Relaxed point defects in TlInDy2Se4 (R-3m)

Each is one defect in a periodic cell, named by the atoms that it adds and removes. Nearby atoms may have rearranged, and its site needn't be the most stable one. Unless it was free, the lattice is the bulk crystal's, which may come from another functional.

One interstitial H atom (Dy14HIn7Se28Tl7, charge +1), loosely relaxed in r2SCAN+rVV10:
57
Lattice="-10.2732 3.5587 0 -2.0546 10.6762 0 -2.0546 -1.1862 -15.3755" pbc="T T T"
Se -12.362 4.762 -13.159
Se -8.189 4.79 -13.176
Se -6.203 1.201 -13.138
Se -4.132 4.704 -13.145
Se -10.283 8.314 -13.119
Se -6.15 8.328 -13.106
Se -12.351 11.867 -13.13
Dy -10.229 3.652 -11.698
Dy -4.178 0.073 -11.617
Dy -4.115 7.035 -11.597
Dy -6.186 3.573 -11.528
Dy -12.33 7.121 -11.532
Dy -8.211 7.156 -11.528
Dy -10.304 10.677 -11.53
Se -8.318 2.412 -9.957
Se -10.27 5.919 -9.964
Se -4.129 2.365 -9.938
Se -6.164 5.934 -9.938
Se -4.105 9.415 -9.868
Se -12.339 9.486 -9.941
Se -8.184 9.527 -9.941
H -12.851 12.984 -9.753
In -8.238 4.737 -7.757
In -4.13 4.749 -7.756
In -10.273 8.301 -7.752
In -6.168 1.201 -7.704
In -2.053 1.246 -7.571
In -6.236 8.247 -7.495
In -12.263 11.765 -7.38
Se -10.285 3.553 -5.473
Se -6.179 3.566 -5.476
Se -2.062 3.567 -5.476
Se -8.232 7.124 -5.463
Se -4.117 7.121 -5.461
Se -6.179 10.677 -5.482
Se -10.272 10.668 -5.443
Dy -8.211 2.385 -3.853
Dy -4.125 2.386 -3.875
Dy -10.289 5.937 -3.861
Dy -6.181 5.923 -3.86
Dy -2.06 5.928 -3.841
Dy -8.215 9.489 -3.84
Dy -4.116 9.501 -3.848
Se -2.064 1.197 -2.287
Se -8.227 4.758 -2.274
Se -4.118 4.752 -2.276
Se -10.277 8.305 -2.273
Se -6.162 8.305 -2.275
Se -2.051 8.312 -2.282
Se -8.215 11.869 -2.272
Tl -6.181 3.568 -0.053
Tl -2.079 3.559 -0.051
Tl -0.016 0.002 -0.036
Tl -8.229 7.148 -0.034
Tl -4.09 7.148 -0.045
Tl -10.274 10.683 -0.012
Tl -6.17 10.673 -0.011
